Relaxed structures: Fm-3m Pd(100) on Pnma CaZrO3(010)

4 cells of Pd(100) on 1 of CaZrO3(010), with [01-1] along [001]; the film is strained by +4.6% and +1.1% in the plane and −4.5% along its normal. The learned potential PET-MAD placed the film on the substrate, for up to three pairs of terminations. DFT then relaxed up to 6 Å on each side of the interface, with the rest of the substrate held and the rest of the film rigid, and the same atoms of each slab alone.

The interface (Ca10O30Pd24Zr10), relaxed in r2SCAN+rVV10:
74
Lattice="5.572 0 0 0 5.7655 0 0 0 43.2" pbc="T T F"
O 3.321 2.58 6.861
O 5.037 5.459 6.861
Ca 2.929 0.346 7.039
Ca 5.432 3.229 7.041
O 1.045 1.763 8.381
O 1.741 4.645 8.378
Zr 0.021 0.01 8.796
Zr 2.767 2.892 8.796
O 3.823 1.065 9.219
O 4.538 3.946 9.217
O 0.596 0.247 10.839
Ca 5.514 2.579 10.844
O 2.19 3.131 10.838
Ca 2.843 5.461 10.845
O 3.882 1.151 12.368
O 4.475 4.034 12.368
Zr 0 0 12.823
Zr 2.786 2.883 12.823
O 1.096 1.732 13.277
O 1.69 4.615 13.277
Ca 2.711 0.302 14.822
O 3.383 2.644 14.822
Ca 0.075 3.185 14.822
O 4.975 5.527 14.822
O 1.096 1.732 16.368
O 1.69 4.615 16.368
Zr 0 0 16.822
Zr 2.786 2.883 16.822
O 3.882 1.151 17.276
O 4.475 4.034 17.276
O 0.597 0.239 18.822
Ca 5.497 2.581 18.822
O 2.189 3.122 18.822
Ca 2.861 5.464 18.822
O 3.887 1.152 20.361
O 4.47 4.035 20.362
Zr 2.775 2.872 20.81
Zr 0.01 5.754 20.81
O 1.083 1.739 21.259
O 1.702 4.622 21.259
O 3.361 2.65 22.821
O 4.994 5.532 22.82
Ca 2.718 0.26 22.859
Ca 0.065 3.142 22.859
O 1.182 1.589 24.281
O 1.6 4.471 24.28
Zr 2.782 2.869 24.776
Zr 0 5.752 24.776
O 3.836 1.059 25.027
O 4.518 3.942 25.03
Pd 1.366 1.287 27.098
Pd 4.145 1.275 27.089
Pd 1.397 4.17 27.097
Pd 4.189 4.16 27.09
Pd 2.781 2.727 28.998
Pd 5.558 2.704 28.978
Pd 2.776 5.587 28.978
Pd 5.555 5.61 28.998
Pd 1.381 1.277 30.84
Pd 4.162 1.273 30.831
Pd 1.382 4.159 30.84
Pd 4.172 4.156 30.831
Pd 2.774 2.716 32.67
Pd 5.56 2.716 32.67
Pd 2.774 5.599 32.67
Pd 5.56 5.599 32.67
Pd 1.381 1.275 34.511
Pd 4.167 1.275 34.511
Pd 1.381 4.158 34.511
Pd 4.167 4.158 34.511
Pd 2.776 2.717 36.342
Pd 5.562 2.717 36.342
Pd 2.776 5.6 36.342
Pd 5.562 5.6 36.342

The strained slab of Fm-3m Pd(100) alone (Pd24), relaxed in r2SCAN+rVV10:
24
Lattice="5.572 0 0 0 5.7655 0 0 0 22.4" pbc="T T F"
Pd 1.374 1.262 6.607
Pd 4.16 1.261 6.608
Pd 1.378 4.143 6.607
Pd 4.164 4.142 6.607
Pd 2.767 2.701 8.439
Pd 5.552 2.7 8.438
Pd 2.767 5.583 8.437
Pd 5.552 5.583 8.437
Pd 1.372 1.257 10.278
Pd 4.157 1.256 10.279
Pd 1.373 4.141 10.279
Pd 4.159 4.14 10.279
Pd 2.765 2.697 12.122
Pd 5.551 2.697 12.122
Pd 2.765 5.58 12.122
Pd 5.551 5.58 12.122
Pd 1.372 1.257 13.962
Pd 4.158 1.257 13.962
Pd 1.372 4.139 13.962
Pd 4.158 4.139 13.962
Pd 2.767 2.699 15.793
Pd 5.553 2.699 15.793
Pd 2.767 5.581 15.793
Pd 5.553 5.581 15.793

The interface (Ca10O30Pd24Zr10), relaxed in r2SCAN+rVV10:
74
Lattice="5.572 0 0 0 5.7655 0 0 0 43.2" pbc="T T F"
O 3.847 1.101 6.764
O 4.512 3.982 6.761
Zr 5.446 0.007 7.187
Zr 2.91 2.891 7.187
O 1.19 1.575 7.543
O 1.596 4.459 7.542
Ca 2.647 0.253 8.982
Ca 0.138 3.135 8.983
O 3.409 2.646 9.099
O 4.949 5.529 9.099
O 1.104 1.714 10.622
O 1.682 4.597 10.622
Zr 2.782 2.864 11.106
Zr 0.004 5.747 11.107
O 3.882 1.151 11.55
O 4.475 4.034 11.55
O 0.597 0.239 13.096
Ca 5.497 2.581 13.096
O 2.189 3.122 13.096
Ca 2.861 5.464 13.096
O 3.882 1.151 14.641
O 4.475 4.034 14.641
Zr 0 0 15.095
Zr 2.786 2.883 15.095
O 1.096 1.732 15.55
O 1.69 4.615 15.55
Ca 2.711 0.302 17.095
O 3.383 2.644 17.095
Ca 0.075 3.185 17.095
O 4.975 5.527 17.095
O 1.096 1.732 18.641
O 1.69 4.615 18.641
Zr 0 0 19.095
Zr 2.786 2.883 19.095
O 3.882 1.151 19.549
O 4.475 4.034 19.549
O 0.591 0.239 21.092
Ca 5.516 2.581 21.061
O 2.195 3.122 21.092
Ca 2.841 5.464 21.061
O 3.844 1.106 22.622
O 4.513 3.989 22.623
Zr 5.542 0.021 23.11
Zr 2.815 2.904 23.11
O 1.113 1.707 23.549
O 1.672 4.59 23.55
Ca 2.741 0.376 24.891
Ca 0.043 3.259 24.891
O 3.447 2.567 25.04
O 4.91 5.45 25.04
Pd 4.101 2.233 27.129
Pd 4.255 5.116 27.129
Pd 1.367 2.226 27.289
Pd 1.417 5.109 27.289
Pd 2.809 0.78 29.097
Pd 5.536 0.825 29.075
Pd 2.819 3.708 29.075
Pd 5.546 3.663 29.097
Pd 1.391 2.241 30.921
Pd 4.168 2.246 30.934
Pd 1.392 5.124 30.921
Pd 4.188 5.128 30.934
Pd 2.785 0.801 32.763
Pd 5.571 0.801 32.763
Pd 2.785 3.684 32.763
Pd 5.571 3.684 32.763
Pd 1.392 2.243 34.603
Pd 4.178 2.243 34.603
Pd 1.392 5.126 34.603
Pd 4.178 5.126 34.603
Pd 0 0.803 36.434
Pd 2.786 0.803 36.434
Pd 0 3.686 36.434
Pd 2.786 3.686 36.434
